Relaxed point defects in LuYO3 (P63/mmc)

Each is one defect in a periodic cell, named by the atoms that it adds and removes. Nearby atoms may have rearranged, and its site needn't be the most stable one. Unless it was free, the lattice is the bulk crystal's, which may come from another functional.

One interstitial Na atom (Lu14NaO42Y14, charge +1), loosely relaxed in r2SCAN:
71
Lattice="7.2953 6.3179 0 -1.8238 9.4769 0 0 0 12.6936" pbc="T T T"
Y -0.031 6.319 0.183
Y 3.63 6.323 0.183
Y 5.449 9.505 0.22
Y 3.652 12.625 0.203
O 0.015 2.119 1.002
O 1.809 5.147 0.977
O 5.566 5.342 0.978
O -0.012 8.457 1.01
O 3.505 8.481 0.979
O 1.804 11.542 1.01
O 5.467 11.599 1.075
Na -0.023 10.542 1.533
O 3.636 6.319 2.896
O 5.362 9.495 2.925
O 0.016 6.233 2.998
O 3.695 12.711 2.967
Lu -0.113 2.164 3.239
Lu 1.848 5.202 3.168
Lu 5.497 5.329 3.167
Lu -0.014 8.324 3.236
Lu 3.561 8.424 3.169
Lu 1.905 11.636 3.237
O 1.81 3.069 3.345
Lu 5.454 11.581 3.283
O 0.058 0.058 3.374
O 1.739 9.517 3.414
O 5.38 5.228 5.339
O 1.821 5.351 5.341
O 3.724 8.38 5.338
O -0.118 2.183 5.369
O -0.026 8.307 5.374
O 1.91 11.656 5.372
O 5.452 11.576 5.462
Y 1.81 3.184 6.213
Y 7.262 6.311 6.198
Y 1.832 9.474 6.172
Y 3.64 6.326 6.471
Y 0.004 6.337 6.555
Y 5.463 9.459 6.575
Y 3.606 12.645 6.563
O -0.013 10.535 7.325
O 0.106 4.167 7.362
O 3.518 4.19 7.369
O 5.547 7.284 7.366
O 1.844 7.496 7.352
O 3.52 10.459 7.359
O 5.445 13.821 7.357
O -0.022 6.324 9.23
O 5.462 9.488 9.211
O 3.639 12.633 9.226
O 3.631 6.325 9.325
Lu -0.018 4.225 9.526
Lu 3.651 4.227 9.535
Lu 1.805 7.367 9.521
Lu 5.443 7.387 9.529
Lu -0.016 10.539 9.496
Lu 3.642 10.534 9.527
Lu 5.454 13.692 9.523
O 1.816 3.171 9.847
O 7.274 6.327 9.851
O 1.809 9.479 9.851
O -0.118 4.267 11.69
O 3.753 4.269 11.706
O 1.798 7.242 11.69
O 5.347 7.453 11.7
O -0.019 10.539 11.726
O 3.731 10.599 11.689
O 5.463 13.587 11.687
Y 1.801 3.267 12.378
Y 7.187 6.277 12.372
Y 1.895 9.433 12.378

One interstitial Na atom (Lu14NaO42Y14, charge -1), loosely relaxed in r2SCAN:
71
Lattice="7.2953 6.3179 0 -1.8238 9.4769 0 0 0 12.6936" pbc="T T T"
Y 0.001 6.354 0.28
Y 5.437 9.514 0.287
Y 3.641 12.661 0.291
O 1.941 5.171 0.938
O 5.47 5.424 0.915
O 3.469 8.33 0.929
O 0.031 2.133 1.035
O 0.001 8.581 1.03
O 1.792 11.504 1.047
O 5.475 11.643 1.037
Na -0.058 10.639 1.819
O 0.064 6.318 2.792
O 5.213 9.633 2.788
O 3.753 12.814 2.855
Lu 1.711 4.98 3.132
Lu 5.554 5.524 3.116
Lu 3.626 8.26 3.118
Lu -0.378 2.258 3.257
Lu 0.109 8.343 3.287
Lu 2.058 11.61 3.294
Lu 5.525 11.675 3.273
O 1.939 2.87 3.487
O 3.5 6.14 3.46
O -1.601 9.488 3.516
O 1.866 9.492 3.468
O 5.498 5.12 5.304
O 1.662 5.264 5.324
O 3.753 8.458 5.325
O -0.16 2.157 5.413
O 0.08 8.235 5.425
O 2.009 11.641 5.435
O 5.465 11.608 5.475
Y 3.643 6.266 6.04
Y 1.792 3.134 6.111
Y 5.476 15.743 6.094
Y 1.906 9.459 6.172
Y 0.038 6.285 6.6
Y 5.46 9.423 6.584
Y 3.662 12.662 6.596
O 3.534 4.284 7.324
O 5.456 7.202 7.33
O 1.985 7.395 7.341
O 0.011 10.519 7.29
O 0.112 4.108 7.404
O 3.555 10.451 7.416
O 5.494 13.833 7.404
O 0.004 6.309 9.216
O 5.462 9.464 9.24
O 3.658 12.642 9.231
Lu 3.645 4.222 9.471
Lu 1.828 7.371 9.486
Lu 5.455 7.354 9.474
Lu -0.008 10.539 9.451
Lu -0.017 4.211 9.56
Lu 3.655 10.54 9.578
Lu 5.483 13.687 9.569
O 1.822 3.169 9.807
O 3.638 6.311 9.82
O 7.291 6.326 9.813
O 1.816 9.483 9.793
O 3.769 4.133 11.657
O -0.081 4.282 11.721
O 1.676 7.303 11.66
O 5.453 7.545 11.659
O -0.014 10.563 11.674
O 3.714 10.583 11.739
O 5.483 13.64 11.733
Y 1.814 3.241 12.408
Y 7.226 6.343 12.43
Y 3.638 6.325 12.493
Y 1.836 9.458 12.456

One interstitial Na atom (Lu14NaO42Y14, atomic moments summing to 0.5 μB), relaxed in r2SCAN:
71
Lattice="7.2953 6.3179 0 -1.8238 9.4769 0 0 0 12.6936" pbc="T T T"
Y -0.011 6.342 0.249
Y 5.466 9.517 0.266
Y 3.638 12.652 0.266
O 1.94 5.185 0.942
O 5.469 5.42 0.921
O 3.521 8.355 0.95
O 0.043 2.117 1.027
O 0.016 8.506 1.036
O 1.778 11.523 1.032
O 5.464 11.639 1.06
Na -0.035 10.562 1.697
O 0.04 6.23 2.874
O 5.366 9.651 2.882
O 3.667 12.785 2.864
Lu 1.804 5.092 3.124
Lu 5.512 5.471 3.116
Lu 3.699 8.348 3.136
Lu -0.244 2.104 3.268
Lu 0.121 8.299 3.278
Lu 1.95 11.63 3.274
Lu 5.441 11.696 3.285
O 1.809 2.964 3.381
O -1.619 9.456 3.432
O 1.858 9.503 3.42
O 3.527 6.217 3.483
O 5.497 5.132 5.302
O 1.661 5.261 5.317
O 3.76 8.479 5.332
O -0.132 2.157 5.408
O 0.061 8.259 5.415
O 1.945 11.66 5.41
O 5.465 11.6 5.475
Y 3.639 6.286 6.069
Y 1.785 3.16 6.19
Y 1.892 9.469 6.187
Y 5.47 15.739 6.156
Y 0.031 6.296 6.597
Y 5.455 9.44 6.588
Y 3.642 12.664 6.591
O 3.527 4.293 7.329
O 5.46 7.206 7.326
O 1.975 7.406 7.332
O 0.006 10.518 7.317
O 0.106 4.125 7.408
O 3.54 10.467 7.403
O 5.481 13.826 7.398
O 0.006 6.313 9.218
O 5.46 9.467 9.223
O 3.648 12.644 9.224
Lu 3.64 4.222 9.483
Lu 1.835 7.37 9.483
Lu 5.458 7.358 9.474
Lu -0.003 10.53 9.483
Lu -0.023 4.214 9.568
Lu 3.657 10.543 9.571
Lu 5.477 13.679 9.566
O 1.816 3.162 9.822
O 3.645 6.314 9.811
O 7.29 6.318 9.827
O 1.825 9.479 9.812
O 3.773 4.144 11.663
O -0.084 4.279 11.732
O 1.694 7.296 11.662
O 5.458 7.545 11.659
O -0.005 10.539 11.708
O 3.726 10.584 11.735
O 5.473 13.619 11.729
Y 1.831 3.236 12.407
Y 7.213 6.322 12.404
Y 1.871 9.436 12.436
Y 3.646 6.33 12.486

V in place of one Y atom (Lu14O42VY13, charge +2), loosely relaxed in r2SCAN:
70
Lattice="7.2953 6.3179 0 -1.8238 9.4769 0 0 0 12.6936" pbc="T T T"
Y 1.897 3.124 0.162
V 6.95 6.141 0.157
Y 1.773 9.542 0.192
Y 5.471 9.484 0.17
O 1.775 5.499 0.925
O 3.713 8.275 0.93
O -0.43 8.573 0.946
O 5.451 11.716 0.861
O 0.025 1.449 0.998
O 2.016 11.688 1.042
O 5.687 5.373 1.073
O 1.772 3.152 2.724
O 5.523 9.486 2.702
O 1.8 9.469 2.765
Lu 1.799 5.278 3.108
Lu 3.65 8.439 3.122
Lu 5.441 11.608 3.081
Lu -0.005 2.083 3.22
Lu -0.042 8.461 3.164
Lu 1.786 11.582 3.211
Lu 5.468 5.276 3.303
O -0.03 6.351 3.275
O 3.637 6.328 3.363
O 3.615 12.652 3.373
O 7.277 6.326 3.611
O 5.46 11.468 5.248
O 1.817 5.119 5.292
O 0.118 8.456 5.341
O 3.629 8.553 5.305
O -0.02 2.25 5.359
O 5.462 5.26 5.405
O 1.732 11.553 5.378
Y -0.002 6.271 6.148
Y 3.624 6.324 6.187
Y -1.787 9.502 6.243
Y 3.637 12.606 6.197
Y 5.447 9.521 6.446
Y 1.809 3.203 6.609
Y 1.804 9.482 6.563
O 1.809 7.202 7.344
O 5.382 7.362 7.33
O -0.059 10.533 7.323
O 5.508 13.601 7.291
O -0.079 4.34 7.435
O 3.755 4.281 7.404
O 3.689 10.657 7.411
O 1.818 3.199 9.247
O 1.812 9.429 9.165
O -1.79 9.47 9.34
Lu 5.451 13.704 9.422
Lu 1.75 7.346 9.499
Lu 5.49 7.307 9.459
Lu 0.008 10.543 9.54
Lu -0.032 4.174 9.616
Lu 3.649 4.221 9.564
O 5.448 9.4 9.592
Lu 3.617 10.483 9.574
O 3.609 6.358 9.917
O 3.664 12.617 9.937
O -0.097 6.298 9.992
O 0.409 10.773 11.621
O 5.814 7.06 11.747
O 1.735 7.577 11.696
O 5.355 14.153 11.716
O 0.026 4.045 11.834
O 3.564 4.22 11.778
O 3.671 10.398 11.775
Y 3.491 6.398 12.442
Y 3.605 12.561 12.447
Y -0.044 6.4 12.512

V in place of one Y atom (Lu14O42VY13, charge -2, atomic moments summing to 2.2 μB), relaxed in r2SCAN:
70
Lattice="7.2953 6.3179 0 -1.8238 9.4769 0 0 0 12.6936" pbc="T T T"
V -1.784 9.465 0.006
Y 1.787 9.44 0.22
Y 5.518 9.4 0.216
O 1.794 5.287 0.923
O 0.121 2.047 1.043
O 5.399 5.255 0.978
O -0.066 8.319 1.038
O 3.658 8.267 1.041
O 1.842 11.678 0.979
O 5.475 11.703 0.961
O 1.825 9.499 2.874
O 5.475 9.496 2.863
Lu 1.831 5.287 3.075
Lu 5.484 5.295 3.12
Lu 1.829 11.606 3.141
Lu 5.488 11.611 3.122
Lu 0 2.105 3.199
Lu -0.01 8.455 3.198
Lu 3.648 8.457 3.211
O -0.001 0.014 3.304
O 1.825 3.178 3.336
O 0.013 6.342 3.414
O 3.649 6.347 3.435
O 3.661 12.656 3.383
O 1.828 5.242 5.282
O 1.815 11.484 5.322
O 5.499 11.456 5.302
O -0.104 2.135 5.404
O 5.527 5.287 5.353
O 0.063 8.514 5.411
O 3.616 8.57 5.375
Y 1.818 3.157 6.215
Y 0.032 6.317 6.169
Y 3.642 6.329 6.151
Y 3.672 12.621 6.164
Y 7.26 6.329 6.531
Y 1.821 9.519 6.61
Y 5.464 9.514 6.576
O 3.657 4.203 7.285
O 1.837 7.257 7.328
O 5.298 7.344 7.316
O 5.493 13.564 7.286
O 0.111 4.274 7.363
O -0.022 10.657 7.367
O 3.681 10.704 7.372
O 7.16 6.37 9.084
O 1.939 9.541 9.174
O 5.476 9.467 9.199
Lu 0.044 4.102 9.54
Lu 3.64 4.191 9.466
Lu 1.701 7.416 9.507
Lu 5.387 7.366 9.523
Lu 5.586 13.746 9.484
Lu -0.019 10.342 9.563
Lu 3.706 10.582 9.577
O 1.867 3.051 9.77
O 3.569 6.303 9.773
O 3.683 12.693 9.756
O -0.007 6.162 9.872
O -0.105 4.078 11.722
O 3.63 4.201 11.661
O 5.57 7.428 11.682
O 1.822 7.507 11.692
O 0.034 10.397 11.738
O 3.667 10.424 11.745
O 5.452 13.849 11.658
Y 1.805 3.077 12.515
Y 3.677 6.325 12.477
Y -0.042 6.375 12.468
Y 3.667 12.705 12.507

V in place of one Y atom (Lu14O42VY13, charge -1, atomic moments summing to 2.7 μB), loosely relaxed in r2SCAN:
70
Lattice="7.2953 6.3179 0 -1.8238 9.4769 0 0 0 12.6936" pbc="T T T"
Y -0.026 6.35 0.188
Y 1.724 9.507 0.192
Y 3.656 12.67 0.196
O 0.015 2.197 0.951
O 1.915 5.209 0.968
O 5.507 5.362 1.024
O 3.748 8.404 0.957
O 5.464 11.458 1.015
O 1.694 11.667 1.028
O -0.131 8.484 1.055
O 0.013 6.319 2.911
O 1.831 9.48 2.898
O 3.661 12.633 2.926
Lu 0.014 2.087 3.094
Lu 1.838 5.247 3.13
Lu 3.666 8.43 3.126
Lu 5.499 5.266 3.181
Lu 0.005 8.428 3.223
Lu 1.836 11.582 3.197
Lu 5.485 11.578 3.186
O 3.658 6.321 3.278
O -1.811 9.478 3.444
O 5.489 9.472 3.438
O 1.831 3.147 3.471
O -0.011 2.078 5.323
O 1.729 5.349 5.317
O 3.537 8.459 5.31
O 5.44 5.186 5.381
O 0.095 8.406 5.418
O 1.944 11.531 5.371
O 5.484 11.702 5.357
Y 1.813 3.155 6.13
Y 5.463 9.485 6.131
Y 3.61 6.328 6.248
Y 0.002 0.015 6.33
Y 0.009 6.332 6.548
Y 1.86 9.482 6.555
Y 3.665 12.653 6.551
O -0.006 4.121 7.325
O 3.528 4.242 7.332
O 5.401 7.428 7.277
O -0.002 10.641 7.316
O 1.905 7.332 7.402
O 3.78 10.48 7.38
O 5.484 13.743 7.363
O 3.641 12.659 9.24
O -0.015 6.341 9.285
O 7.283 6.336 9.286
O 1.819 9.495 9.271
Lu -0.012 4.234 9.497
Lu 3.634 4.229 9.511
Lu 5.465 7.385 9.477
Lu -0.024 10.538 9.526
Lu 1.804 7.394 9.594
Lu 3.636 10.558 9.57
Lu 5.457 13.726 9.592
O 3.633 6.335 9.66
O 1.809 3.172 9.8
O 5.463 9.495 9.805
O 5.566 7.313 11.642
O 3.782 4.19 11.676
O 0.005 4.362 11.67
O 0.008 10.432 11.679
O 3.527 10.599 11.725
O 5.457 13.639 11.739
O 1.757 7.433 11.759
Y 1.815 3.149 12.489
Y 5.495 9.46 12.491
Y 3.758 6.316 12.601
V -1.82 9.462 12.684

V in place of one Y atom (Lu14O42VY13, charge +1, atomic moments summing to 0.9 μB), loosely relaxed in r2SCAN:
70
Lattice="7.2953 6.3179 0 -1.8238 9.4769 0 0 0 12.6936" pbc="T T T"
Y 0.02 6.307 0.225
Y 1.727 9.515 0.173
Y 3.559 12.604 0.235
O 1.978 5.247 0.931
O 5.663 5.371 0.937
O 3.816 8.354 0.884
O 5.441 11.499 0.947
O -0.465 8.615 1.018
O 1.636 11.646 1.008
O 0.022 2.507 1.054
O 1.791 9.418 2.742
O 0.02 6.348 2.771
O 3.618 12.63 2.83
Lu 0.005 2.123 3.149
Lu 1.842 5.249 3.118
Lu 3.66 8.418 3.086
Lu 5.52 5.267 3.171
Lu 1.821 11.535 3.195
Lu 5.473 11.607 3.151
O 3.678 6.304 3.255
Lu -0.024 8.43 3.264
O 0.006 0.033 3.414
O 5.453 9.506 3.436
O 1.858 3.153 3.517
O 1.713 5.363 5.294
O 3.516 8.471 5.273
O 5.491 11.717 5.314
O -0.026 2.085 5.363
O 5.457 5.183 5.351
O 0.097 8.408 5.408
O 1.962 11.506 5.358
Y 1.817 3.157 6.134
Y 5.445 9.506 6.112
Y 3.609 6.336 6.185
Y 0.004 0.027 6.376
Y 0.029 6.312 6.549
Y 3.655 12.648 6.507
Y 1.875 9.473 6.566
O -0.016 4.121 7.337
O 5.357 7.423 7.323
O 0.023 10.65 7.328
O 5.477 13.708 7.332
O 3.543 4.281 7.363
O 1.951 7.311 7.439
O 3.788 10.484 7.405
O 5.471 15.793 9.175
O 0 6.321 9.289
O 1.812 9.484 9.333
O 3.64 12.651 9.336
Lu -0.009 4.203 9.501
Lu 3.641 4.249 9.545
Lu 5.502 7.376 9.467
Lu -0.031 10.53 9.517
Lu 5.474 13.71 9.48
Lu 1.82 7.38 9.622
Lu 3.643 10.534 9.592
O 1.824 3.158 9.871
O 5.467 9.447 9.946
O 3.693 6.377 9.976
O 3.779 4.168 11.722
O 0.013 4.446 11.669
O 6.031 7.152 11.722
O -0.199 10.295 11.703
O 5.474 13.851 11.704
O 1.684 7.464 11.817
O 3.446 10.59 11.764
Y 1.778 3.149 12.49
Y 3.711 6.292 12.532
Y 5.545 9.507 12.545
V 5.46 15.513 12.564

One interstitial Ag atom (AgLu14O42Y14), relaxed in r2SCAN with the lattice free:
71
Lattice="7.3261 6.3446 0 1.8315 -9.5168 0 0 0 -12.6621" pbc="T T T"
Y 3.669 -6.312 -12.436
Y 3.708 -0.035 -12.436
Y 7.293 6.31 -12.436
O 7.332 2.103 -11.767
O 1.745 -7.358 -11.685
O 7.157 -4.328 -11.703
O 3.682 -4.047 -11.703
O 1.835 -1.178 -11.685
O 5.662 -1.178 -11.703
O 3.764 2.154 -11.685
O 3.667 -6.265 -9.936
O 9.085 -3.232 -9.936
O 3.749 -0.056 -9.936
Lu 1.861 -7.428 -9.556
Lu 1.837 -1.042 -9.556
Lu 3.645 2.089 -9.556
Lu 7.332 2.103 -9.592
Lu 7.301 -4.272 -9.541
Lu 3.658 -4.2 -9.541
Lu 5.542 -1.081 -9.541
O 1.822 -3.178 -9.333
O 7.345 -0.002 -9.333
O 5.503 3.143 -9.333
O 5.5 -3.185 -9.174
Ag 1.837 1.045 -7.772
O 7.332 2.103 -7.381
O 1.751 -7.417 -7.268
O 3.648 -4.386 -7.333
O 7.467 -4.188 -7.333
O 1.883 -1.143 -7.268
O 5.386 -0.98 -7.333
O 3.71 2.179 -7.268
Y 5.5 -3.185 -6.579
Y 1.821 -3.224 -6.502
Y 7.306 0.021 -6.502
Y 5.542 3.166 -6.502
Y 3.693 -6.224 -5.989
Y 9.037 -3.23 -5.989
Y 3.772 -0.099 -5.989
O 1.748 -5.242 -5.303
O 5.612 -5.181 -5.324
O 3.716 -2.283 -5.324
O 7.173 -2.09 -5.324
O 1.837 1.045 -5.325
O 5.595 1.094 -5.303
O 7.327 4.111 -5.303
O 3.682 -6.351 -3.478
O 9.152 -3.176 -3.478
O 3.667 -0.027 -3.478
Lu 5.515 -5.289 -3.156
Lu 3.67 -2.145 -3.156
Lu 7.316 -2.12 -3.156
Lu 1.839 -5.294 -3.14
Lu 1.837 1.045 -3.095
Lu 5.504 1.041 -3.14
Lu 7.326 4.217 -3.14
O 1.83 -3.18 -2.906
O 5.5 -3.185 -2.86
O 7.34 -0.008 -2.906
O 5.5 3.151 -2.906
O 5.365 -5.37 -1.02
O 1.958 -5.334 -0.993
O 7.461 -2.21 -1.02
O 3.676 -1.974 -1.02
O 1.837 1.045 -0.951
O 5.41 0.958 -0.993
O 7.302 4.339 -0.993
Y 5.5 -3.185 -0.209
Y 1.849 -3.141 -0.174
Y 7.364 -0.044 -0.174
Y 5.457 3.149 -0.174

N in place of one O atom (Lu14NO41Y14, charge -1), loosely relaxed in r2SCAN:
70
Lattice="7.2953 6.3179 0 -1.8238 9.4769 0 0 0 12.6936" pbc="T T T"
Y 0.012 6.317 0.094
Y 3.637 6.29 0.24
Y -1.815 9.47 0.356
O 1.818 11.585 0.926
O -0.052 2.295 0.963
O 5.414 5.085 1.009
O 1.77 5.183 1.036
O 0.181 8.41 1
O 3.643 8.548 0.978
O 5.393 11.57 0.961
O 3.63 6.342 2.845
N 7.286 6.337 2.794
O -0.014 6.312 3.085
Lu 1.823 11.595 3.101
Lu 5.453 11.597 3.132
Lu -0.008 2.112 3.15
Lu 1.822 5.284 3.224
Lu 5.477 5.297 3.203
Lu -0.027 8.446 3.191
Lu 3.637 8.433 3.152
O 1.84 3.178 3.31
O 1.827 9.502 3.438
O 5.44 9.496 3.454
O 3.642 12.643 3.47
O 3.63 8.3 5.337
O 1.798 11.594 5.306
O 5.547 11.623 5.335
O 0.036 2.029 5.354
O 1.851 5.345 5.409
O 5.429 5.39 5.402
O -0.109 8.397 5.39
Y 1.798 9.471 6.139
Y 5.48 9.453 6.131
Y 3.64 12.655 6.122
Y 1.845 3.141 6.247
Y -0.033 6.335 6.443
Y 7.276 6.344 6.518
Y 3.645 6.358 6.574
O 3.669 4.122 7.333
O -0.013 4.152 7.304
O 0.088 10.549 7.349
O 3.651 10.524 7.26
O 1.774 7.493 7.367
O 5.477 7.514 7.396
O 5.364 13.63 7.366
O 3.642 6.31 9.198
O 7.28 6.317 9.264
O -0.007 6.316 9.371
Lu 3.638 10.528 9.425
Lu -0.02 4.201 9.469
Lu 3.638 4.204 9.499
Lu 1.821 7.365 9.536
Lu -0.015 10.519 9.526
Lu 5.47 13.696 9.548
O 1.81 3.151 9.615
Lu 5.461 7.354 9.584
O 5.452 9.464 9.742
O 1.818 9.474 9.757
O 3.643 12.634 9.77
O -0.005 4.31 11.643
O 3.633 10.539 11.624
O 3.595 4.318 11.666
O 1.875 7.264 11.7
O -0.111 10.512 11.715
O 5.556 13.756 11.727
O 5.439 7.272 11.761
Y 1.822 9.475 12.506
Y 5.446 9.495 12.513
Y 3.638 12.658 12.485
Y 1.779 3.19 12.591

N in place of one O atom (Lu14NO41Y14, charge +1), loosely relaxed in r2SCAN:
70
Lattice="7.2953 6.3179 0 -1.8238 9.4769 0 0 0 12.6936" pbc="T T T"
Y 1.948 3.185 0.209
Y 5.359 9.506 0.218
O 5.375 5.176 0.892
O 0.063 8.354 0.916
O 5.449 11.717 0.944
O 1.853 5.389 0.951
O 3.533 8.362 0.994
O 1.964 11.512 0.974
O -0.017 1.205 1.648
O 1.79 3.219 2.748
O 5.514 9.553 2.759
N -0.003 0.295 2.894
Lu 1.825 5.332 3.126
Lu 5.466 5.342 3.062
Lu 0.01 8.508 3.087
Lu 1.792 11.627 3.149
Lu 5.45 11.666 3.116
Lu 3.693 8.483 3.17
O -0.007 6.372 3.375
O 3.646 6.377 3.422
O 1.852 9.517 3.405
O 3.617 12.69 3.435
Lu 0.002 2.345 3.525
O 1.821 5.119 5.308
O 5.615 5.359 5.261
O -0.121 8.495 5.284
O 3.785 8.538 5.349
O 5.471 11.427 5.298
O 1.659 11.689 5.324
O -0.001 2.18 5.608
Y -0.003 6.288 6.124
Y 3.703 6.351 6.116
Y 1.781 9.523 6.138
Y 3.638 12.664 6.081
Y -1.82 9.459 6.49
Y 1.855 3.212 6.656
Y 5.435 9.532 6.66
O 1.827 7.383 7.244
O 3.799 4.319 7.319
O 3.503 10.644 7.333
O 5.467 13.585 7.294
O 0.005 4.4 7.444
O 5.382 7.286 7.401
O 0.08 10.436 7.402
O 1.856 3.169 9.206
O 5.453 9.487 9.215
Lu 1.815 7.357 9.429
Lu 5.492 13.619 9.448
Lu 3.682 4.237 9.476
Lu 3.614 10.527 9.489
O 5.472 15.748 9.5
Lu 0.009 4.16 9.616
Lu 5.475 7.378 9.563
Lu -0.003 10.534 9.563
O 0.024 6.254 9.822
O 3.655 6.332 9.818
O 1.803 9.463 9.79
O 3.644 12.621 9.814
O 1.82 7.372 11.627
O 5.486 13.689 11.635
O 3.499 4.126 11.672
O 3.779 10.417 11.686
O 5.565 7.496 11.761
O -0.083 10.643 11.762
O 0.009 3.965 11.851
Y 0.028 6.302 12.513
Y 3.624 6.34 12.49
Y 1.812 9.435 12.521
Y 3.654 12.615 12.472
Y 5.469 15.678 12.581

N in place of one O atom (Lu14NO41Y14, charge +3), loosely relaxed in r2SCAN:
70
Lattice="7.2953 6.3179 0 -1.8238 9.4769 0 0 0 12.6936" pbc="T T T"
Y 1.975 3.197 0.068
Y 1.791 9.501 0.196
Y 3.588 12.669 0.225
Y 0.049 6.239 0.258
N 6.84 8.156 0.721
O 5.509 5.413 0.864
O 3.761 8.417 0.857
O 2.006 5.317 0.999
O -0.066 8.397 1.022
O 5.406 11.523 1.04
O 1.816 11.592 1.038
O 1.712 3.089 2.74
O 0.007 6.269 2.852
O 1.818 9.484 2.855
O 3.584 12.658 2.879
Lu 5.455 5.275 3.111
Lu 3.633 8.424 3.104
Lu -0.051 2.078 3.238
Lu 1.792 5.192 3.207
Lu 0.035 8.378 3.221
Lu 1.764 11.582 3.242
Lu 5.431 11.628 3.232
O 3.609 6.308 3.399
O -1.804 9.451 3.429
O 5.452 9.5 3.425
O 0.11 2.166 5.286
O 5.449 5.13 5.273
O 3.506 8.49 5.265
O 1.666 5.15 5.354
O 0.121 8.317 5.371
O 1.763 11.586 5.424
O 5.458 11.727 5.381
Y 3.586 6.291 6.049
Y -1.793 9.416 6.078
Y 5.421 9.529 6.081
Y 1.825 9.426 6.524
Y 3.622 12.682 6.529
Y 1.776 3.137 6.575
Y 0 6.288 6.592
O 5.456 7.364 7.158
O 3.737 10.451 7.333
O -0.174 4.08 7.419
O 3.602 4.379 7.368
O 1.976 7.271 7.387
O -0.168 10.443 7.399
O 5.469 13.843 7.354
O 0.018 6.28 9.245
Lu 5.504 7.396 9.205
O 3.622 12.642 9.217
O 1.775 9.46 9.32
O 1.846 3.169 9.378
Lu 3.673 4.282 9.521
Lu 3.602 10.526 9.482
Lu 5.469 13.66 9.497
Lu -0.021 4.177 9.578
Lu 1.849 7.355 9.56
Lu -0.047 10.523 9.564
O 7.182 6.309 9.952
O 3.806 6.432 10.002
O 5.412 9.393 9.953
O 3.644 4.151 11.717
O 1.696 7.391 11.741
O 3.434 10.697 11.659
O 5.524 13.387 11.671
O 0.087 4.209 11.798
O 0.024 10.565 11.776
O 6.154 7.763 12.405
Y -1.632 9.112 12.418
Y 5.264 9.825 12.422
Y 3.551 6.32 12.548

N in place of one O atom (Lu14NO41Y14, atomic moments summing to 0.7 μB), loosely relaxed in r2SCAN:
70
Lattice="7.2953 6.3179 0 -1.8238 9.4769 0 0 0 12.6936" pbc="T T T"
Y -1.81 9.481 0.098
Y -0.001 6.299 0.236
Y 3.645 6.289 0.235
O -0.024 2.206 0.948
O 1.79 11.607 0.915
O 1.816 5.117 1.035
O 5.523 5.157 1.04
O 0.071 8.511 1.032
O 3.644 8.541 0.957
O 5.354 11.535 0.978
O -0.011 6.307 2.839
O 3.612 6.354 2.833
N 7.284 6.35 3.039
Lu 0 2.204 3.111
Lu 3.657 8.451 3.134
Lu 1.805 11.587 3.089
Lu 1.815 5.299 3.225
Lu 5.401 5.267 3.219
Lu 0.031 8.404 3.214
Lu 5.444 11.617 3.154
O 1.837 9.491 3.414
O 5.452 9.525 3.447
O 3.617 12.636 3.437
O 1.846 3.204 3.453
O 0.011 1.985 5.293
O 3.638 8.3 5.318
O 1.831 11.571 5.295
O 5.587 11.658 5.337
O 1.81 5.402 5.399
O 5.419 5.388 5.384
O -0.106 8.362 5.378
Y 1.841 3.147 6.135
Y 1.816 9.464 6.146
Y 5.488 9.456 6.117
Y 3.643 12.648 6.149
Y 7.269 6.34 6.502
Y -0.03 6.326 6.581
Y 3.626 6.369 6.577
O 0.007 4.083 7.306
O 3.628 4.117 7.311
O 3.673 10.519 7.255
O 0.071 10.57 7.306
O 1.8 7.524 7.391
O 5.482 7.511 7.375
O 5.334 13.663 7.366
O -0.012 6.29 9.196
O 3.629 6.313 9.215
O 7.29 6.315 9.319
Lu 3.639 10.52 9.424
Lu -0.013 4.183 9.477
Lu 3.65 4.204 9.479
Lu 5.457 7.355 9.55
Lu 0.005 10.524 9.469
Lu 5.477 13.684 9.54
Lu 1.802 7.346 9.573
O 3.649 12.626 9.727
O 1.824 3.156 9.766
O 1.821 9.459 9.755
O 5.454 9.463 9.78
O 3.615 10.551 11.63
O 3.659 4.341 11.667
O -0.026 4.357 11.661
O 5.438 7.267 11.729
O -0.099 10.494 11.659
O 5.577 13.719 11.716
O 1.824 7.26 11.751
Y 1.806 3.201 12.471
Y 1.803 9.481 12.506
Y 5.434 9.505 12.483
Y 3.648 12.65 12.51

N in place of one O atom (Lu14NO41Y14, charge +2, atomic moments summing to 0.7 μB), loosely relaxed in r2SCAN:
70
Lattice="7.2953 6.3179 0 -1.8238 9.4769 0 0 0 12.6936" pbc="T T T"
Y 1.899 3.159 0.091
Y 0.036 6.259 0.243
Y 1.802 9.498 0.192
Y 3.574 12.653 0.199
N 6.904 8.193 0.824
O 5.485 5.368 0.875
O 3.735 8.404 0.875
O 1.988 5.314 1.002
O -0.062 8.414 1.034
O 5.406 11.528 1.041
O 1.798 11.591 1.042
O 1.716 3.096 2.77
O 0.002 6.275 2.867
O 1.82 9.485 2.887
O 3.578 12.65 2.908
Lu -0.073 2.069 3.149
Lu 5.459 5.271 3.103
Lu 3.635 8.421 3.101
Lu 1.788 5.196 3.203
Lu 0.034 8.38 3.227
Lu 1.758 11.58 3.247
Lu 5.428 11.628 3.228
O 3.611 6.303 3.391
O -1.804 9.435 3.473
O 5.436 9.511 3.474
O 0.101 2.16 5.26
O 5.435 5.129 5.276
O 3.502 8.477 5.274
O 1.671 5.159 5.354
O 0.128 8.31 5.381
O 1.767 11.585 5.43
O 5.462 11.74 5.38
Y 3.587 6.288 6.059
Y -1.797 9.43 6.054
Y 5.435 9.522 6.052
Y 1.833 9.42 6.539
Y 3.623 12.688 6.529
Y 1.755 3.127 6.552
Y -0.007 6.29 6.598
O 5.459 7.365 7.164
O 3.744 10.461 7.328
O -0.176 4.086 7.403
O 3.598 4.37 7.372
O 1.979 7.26 7.392
O -0.166 10.443 7.379
O 5.461 13.844 7.356
O 0.015 6.293 9.23
Lu 5.513 7.395 9.215
O 3.615 12.641 9.237
O 1.785 9.452 9.272
O 1.826 3.161 9.361
Lu 3.655 4.267 9.534
Lu 3.607 10.524 9.483
Lu 5.462 13.663 9.506
Lu -0.028 4.185 9.575
Lu 1.853 7.351 9.566
Lu -0.042 10.52 9.554
O 7.197 6.307 9.922
O 5.414 9.399 9.922
O 3.808 6.419 9.99
O 3.609 4.13 11.717
O 1.706 7.394 11.737
O 0.082 10.534 11.738
O 3.45 10.667 11.657
O 5.51 13.422 11.675
O 0.083 4.282 11.762
O 6.261 7.826 12.365
Y -1.646 9.174 12.442
Y 5.306 9.783 12.443
Y 3.57 6.301 12.569
